Relaxed structures: P-6m2 GaSe(0001) on P-3m1 MgBr2(0001)

1 cell of GaSe(0001) on 1 of MgBr2(0001), with [2-1-10] along [11-20]; the film is strained by +1.7% and +1.7% in the plane and −1.0% along its normal. The learned potential PET-MAD placed the film on the substrate, for up to three pairs of terminations. DFT then relaxed up to 6 Å on each side of the interface, with the rest of the substrate held and the rest of the film rigid, and the same atoms of each slab alone.

The interface (6 Br, 8 Ga, 3 Mg and 8 Se atoms), relaxed in r2SCAN+rVV10:
25
Lattice="3.8236 0 0 -1.9118 3.3114 0 0 0 60.48" pbc="T T F"
Br 1.914 1.105 6.614
Mg 0 0.002 8.117
Br 0.003 2.209 9.612
Br 1.912 1.104 12.871
Mg 0 0 14.369
Br 0 2.208 15.866
Br -1.871 3.298 19.127
Mg 0.041 2.193 20.627
Br 1.954 1.089 22.125
Se 0.068 2.182 25.371
Ga -1.843 3.285 26.496
Ga -1.844 3.284 28.929
Se 0.067 2.181 30.054
Se 1.971 1.06 33.291
Ga 0.059 2.165 34.424
Ga 0.054 2.173 36.859
Se 1.966 1.069 37.99
Se 0.072 2.174 41.225
Ga -1.84 3.278 42.355
Ga -1.844 3.284 44.789
Se 0.067 2.181 45.919
Se 1.971 1.06 49.156
Ga 0.06 2.165 50.291
Ga 0.056 2.163 52.734
Se 1.968 1.06 53.869

The strained slab of P-6m2 GaSe(0001) alone (8 Ga and 8 Se atoms), relaxed in r2SCAN+rVV10:
16
Lattice="3.8236 0 0 -1.9118 3.3114 0 0 0 43.2" pbc="T T F"
Se 0.067 2.177 7.339
Ga -1.846 3.28 8.473
Ga -1.847 3.281 10.914
Se 0.066 2.178 12.045
Se 1.969 1.058 15.283
Ga 0.057 2.162 16.415
Ga 0.052 2.17 18.85
Se 1.964 1.067 19.982
Se 0.07 2.171 23.216
Ga -1.842 3.275 24.346
Ga -1.846 3.281 26.78
Se 0.066 2.178 27.91
Se 1.969 1.058 31.148
Ga 0.058 2.162 32.282
Ga 0.054 2.16 34.725
Se 1.967 1.057 35.861

The interface (6 Br, 8 Ga, 3 Mg and 8 Se atoms), relaxed in r2SCAN+rVV10:
25
Lattice="3.8236 0 0 -1.9118 3.3114 0 0 0 60.48" pbc="T T F"
Br 1.914 1.105 6.614
Mg 0 0.002 8.116
Br 0.003 2.209 9.611
Br 1.912 1.104 12.871
Mg 0 0 14.369
Br 0 2.208 15.866
Br 1.856 1.138 19.087
Mg 3.766 0.036 20.587
Br -0.058 2.244 22.087
Se 1.837 1.167 25.367
Ga -0.075 2.271 26.492
Ga -0.074 2.27 28.926
Se 1.838 1.166 30.052
Se -0.056 2.271 33.287
Ga 3.767 0.063 34.417
Ga 3.763 0.069 36.851
Se -0.06 2.277 37.981
Se 1.843 1.157 41.218
Ga -0.069 2.261 42.351
Ga -0.074 2.269 44.786
Se 1.838 1.166 45.917
Se -0.056 2.271 49.152
Ga 3.768 0.064 50.286
Ga 3.764 0.062 52.729
Se -0.059 2.271 53.863

The strained slab of P-6m2 GaSe(0001) alone (8 Ga and 8 Se atoms), relaxed in r2SCAN+rVV10:
16
Lattice="3.8236 0 0 -1.9118 3.3114 0 0 0 43.2" pbc="T T F"
Se 1.838 1.167 7.34
Ga -0.075 2.27 8.474
Ga -0.078 2.272 10.916
Se 1.835 1.169 12.049
Se -0.059 2.274 15.283
Ga 3.764 0.066 16.413
Ga 3.76 0.072 18.847
Se -0.063 2.28 19.977
Se 1.84 1.16 23.215
Ga -0.072 2.264 24.347
Ga -0.077 2.272 26.782
Se 1.835 1.169 27.913
Se -0.059 2.274 31.148
Ga 3.765 0.067 32.282
Ga 3.761 0.065 34.725
Se -0.062 2.274 35.859
